Relaxed structures: Pnna BiNbO4(010) on Pcca BiGaO3(010)

2 cells of BiNbO4(010) on 1 of BiGaO3(010), with [100] along [100]; the film is strained by −0.8% and −4.7% in the plane and +1.5% along its normal. The learned potential PET-MAD placed the film on the substrate, for up to three pairs of terminations. DFT then relaxed up to 6 Å on each side of the interface, with the rest of the substrate held and the rest of the film rigid, and the same atoms of each slab alone.

The interface (32 Bi, 16 Ga, 16 Nb and 112 O atoms), relaxed in r2SCAN+rVV10:
176
Lattice="5.4134 0 0 0 9.8779 0 0 0 57.6" pbc="T T F"
Bi 4.072 3.825 7.117
Bi 4.05 8.764 7.12
O 3.365 0.683 7.81
O 2.163 4.088 7.814
O 4.756 5.623 7.807
O 0.546 9.03 7.814
O 5.036 2.805 8.764
O 3.084 7.744 8.765
Ga 1.305 3.537 9.303
Ga 1.401 8.476 9.305
Ga 3.898 1.407 9.378
Ga 4.221 6.343 9.378
O 2.5 2.376 10.138
O 0.205 7.316 10.137
O 4.879 0.551 10.681
O 0.538 4.495 10.698
O 3.241 5.491 10.684
O 2.169 9.433 10.698
Bi 1.331 1.16 11.911
Bi 4.071 3.86 11.898
Bi 1.375 6.098 11.91
Bi 4.05 8.799 11.894
O 3.219 0.504 13.092
O 2.194 4.435 13.092
O 4.901 5.443 13.092
O 0.512 9.374 13.092
O 0 2.47 13.759
O 2.707 7.408 13.759
Ga 4.06 1.39 14.476
Ga 1.353 3.549 14.476
Ga 4.06 6.329 14.476
Ga 1.353 8.488 14.476
O 2.707 2.47 15.194
O 0 7.408 15.194
O 4.901 0.504 15.861
O 0.512 4.435 15.861
O 3.219 5.443 15.861
O 2.194 9.374 15.861
Bi 1.353 1.125 17.048
Bi 4.06 3.814 17.048
Bi 1.353 6.064 17.048
Bi 4.06 8.753 17.048
O 3.219 0.504 18.235
O 2.194 4.435 18.235
O 4.901 5.443 18.235
O 0.512 9.374 18.235
O 0 2.47 18.902
O 2.707 7.408 18.902
Ga 4.06 1.39 19.619
Ga 1.353 3.549 19.619
Ga 4.06 6.329 19.619
Ga 1.353 8.488 19.619
O 2.707 2.47 20.337
O 0 7.408 20.337
O 4.901 0.504 21.004
O 0.512 4.435 21.004
O 3.219 5.443 21.004
O 2.194 9.374 21.004
Bi 1.355 1.115 22.184
Bi 4.067 3.824 22.196
Bi 1.36 6.053 22.196
Bi 4.062 8.762 22.184
O 3.226 0.521 23.348
O 0.52 9.356 23.348
O 2.19 4.41 23.375
O 4.897 5.468 23.375
O 5.379 2.485 24.087
O 2.673 7.393 24.087
Ga 4.029 1.38 24.767
Ga 1.366 3.518 24.759
Ga 4.073 6.36 24.759
Ga 1.323 8.497 24.766
O 2.671 2.416 25.505
O 5.379 7.461 25.506
O 4.873 0.444 26.1
O 2.165 9.433 26.1
O 0.652 4.432 26.179
O 3.36 5.448 26.18
Bi 1.336 1.125 27.3
Bi 4.044 8.751 27.3
Bi 4.211 3.822 27.39
Bi 1.504 6.055 27.39
O 3.169 0.526 28.449
O 0.464 9.35 28.447
O 0.306 4.74 28.691
O 3.013 5.138 28.692
O 1.632 2.319 29.637
O 4.338 7.559 29.636
O 4.35 2.753 29.691
O 1.645 7.125 29.693
Nb 3.36 1.281 30.292
Nb 0.653 8.597 30.295
Nb 0.677 3.736 30.38
Nb 3.385 6.141 30.377
O 4.717 0.184 30.917
O 2.01 9.695 30.92
O 2.038 4.718 31.193
O 4.745 5.161 31.191
O 2.888 2.002 32.098
O 0.163 2.887 32.095
O 2.872 6.989 32.099
O 0.18 7.876 32.095
Bi 1.027 1.33 33.24
Bi 3.721 3.615 33.243
Bi 1.027 6.269 33.24
Bi 3.721 8.554 33.243
O 4.622 2.09 34.435
O 1.906 2.865 34.426
O 4.622 7.029 34.435
O 1.906 7.804 34.426
O 0.409 0.043 35.511
O 3.106 4.908 35.486
O 0.409 4.982 35.511
O 3.106 9.847 35.486
Nb 4.263 1.221 36.198
Nb 1.556 3.688 36.21
Nb 4.263 6.16 36.198
Nb 1.556 8.627 36.21
O 0.397 2.441 36.931
O 3.111 2.51 36.904
O 0.397 7.38 36.931
O 3.111 7.448 36.904
O 4.612 0.397 37.986
O 1.913 4.557 37.978
O 4.612 5.336 37.986
O 1.913 9.496 37.978
Bi 1.012 1.147 39.163
Bi 3.73 3.798 39.165
Bi 1.012 6.086 39.163
Bi 3.73 8.737 39.165
O 0.138 4.543 40.344
O 0.138 9.482 40.344
O 2.834 0.389 40.352
O 2.834 5.328 40.352
O 1.629 2.43 41.437
O 4.348 2.503 41.409
O 1.629 7.369 41.437
O 4.348 7.442 41.409
Nb 3.187 1.256 42.12
Nb 0.48 3.729 42.133
Nb 3.187 6.194 42.12
Nb 0.48 8.668 42.133
O 4.332 4.896 42.82
O 4.332 9.835 42.82
O 1.638 0.035 42.851
O 1.638 4.974 42.851
O 2.845 2.072 43.913
O 0.132 2.863 43.906
O 2.845 7.011 43.913
O 0.132 7.802 43.906
Bi 1.027 1.33 45.088
Bi 3.721 3.615 45.091
Bi 1.027 6.269 45.088
Bi 3.721 8.554 45.091
O 4.543 1.989 46.224
O 1.792 3.014 46.151
O 4.543 6.928 46.224
O 1.792 7.953 46.151
O 2.533 0.339 47.31
O 5.25 4.646 47.346
O 2.533 5.278 47.31
O 5.25 9.585 47.346
Nb 3.985 1.309 48.024
Nb 1.362 3.797 47.96
Nb 3.985 6.248 48.024
Nb 1.362 8.736 47.96
O 3.133 2.849 48.469
O 3.133 7.788 48.469
O 0.527 2.107 48.569
O 0.527 7.045 48.569
O 1.363 4.438 49.792
O 1.363 9.377 49.792
O 4.185 0.739 49.888
O 4.185 5.678 49.888
Bi 0.663 1.281 50.491
Bi 0.663 6.22 50.491

The strained slab of Pnna BiNbO4(010) alone (16 Bi, 16 Nb and 64 O atoms), relaxed in r2SCAN+rVV10:
96
Lattice="5.4134 0 0 0 9.8779 0 0 0 35.84" pbc="T T F"
Bi 4.052 3.662 6.612
Bi 4.052 8.601 6.612
O 0.54 4.219 7.191
O 0.54 9.158 7.191
O 3.37 0.529 7.275
O 3.37 5.468 7.275
O 4.201 2.848 8.526
O 4.201 7.787 8.527
O 1.609 2.109 8.587
O 1.609 7.048 8.587
Nb 3.364 1.134 9.132
Nb 0.738 3.632 9.052
Nb 3.364 6.073 9.132
Nb 0.738 8.571 9.052
O 4.906 0.311 9.73
O 4.906 5.25 9.73
O 2.199 4.613 9.766
O 2.199 9.552 9.766
O 2.935 1.942 10.927
O 0.185 2.951 10.853
O 2.935 6.881 10.927
O 0.185 7.889 10.853
Bi 1.019 1.33 11.994
Bi 3.712 3.615 11.997
Bi 1.019 6.269 11.994
Bi 3.712 8.554 11.997
O 4.613 2.09 13.189
O 1.897 2.865 13.18
O 4.613 7.029 13.189
O 1.897 7.804 13.18
O 3.097 4.908 14.239
O 3.097 9.847 14.239
O 0.4 0.043 14.265
O 0.4 4.982 14.265
Nb 4.255 1.221 14.952
Nb 1.547 3.688 14.964
Nb 4.255 6.16 14.952
Nb 1.547 8.627 14.964
O 0.389 2.441 15.684
O 3.103 2.51 15.657
O 0.389 7.38 15.684
O 3.103 7.448 15.657
O 4.604 0.397 16.739
O 1.904 4.557 16.732
O 4.604 5.336 16.739
O 1.904 9.496 16.732
Bi 1.004 1.147 17.917
Bi 3.722 3.798 17.919
Bi 1.004 6.086 17.917
Bi 3.722 8.737 17.919
O 2.826 0.389 19.106
O 0.13 4.543 19.098
O 2.826 5.328 19.106
O 0.13 9.482 19.098
O 1.621 2.43 20.19
O 4.339 2.503 20.163
O 1.621 7.369 20.19
O 4.339 7.442 20.163
Nb 3.178 1.256 20.873
Nb 0.472 3.729 20.887
Nb 3.178 6.194 20.873
Nb 0.472 8.668 20.887
O 1.629 0.035 21.605
O 4.324 4.896 21.574
O 1.629 4.974 21.605
O 4.324 9.835 21.574
O 2.837 2.072 22.667
O 0.123 2.863 22.66
O 2.837 7.011 22.667
O 0.123 7.802 22.66
Bi 1.019 1.33 23.841
Bi 3.712 3.615 23.845
Bi 1.019 6.269 23.841
Bi 3.712 8.554 23.845
O 1.784 3.014 24.905
O 1.784 7.953 24.905
O 4.535 1.989 24.977
O 4.535 6.928 24.977
O 2.524 0.339 26.064
O 5.242 4.646 26.1
O 2.524 5.278 26.064
O 5.242 9.585 26.1
Nb 1.354 3.797 26.714
Nb 1.354 8.736 26.714
Nb 3.977 1.309 26.778
Nb 3.977 6.248 26.778
O 3.124 2.849 27.222
O 3.124 7.788 27.222
O 0.519 2.107 27.323
O 0.519 7.045 27.323
O 1.355 4.438 28.546
O 1.355 9.377 28.546
O 4.176 0.739 28.641
O 4.176 5.678 28.641
Bi 0.655 1.281 29.245
Bi 0.655 6.22 29.245
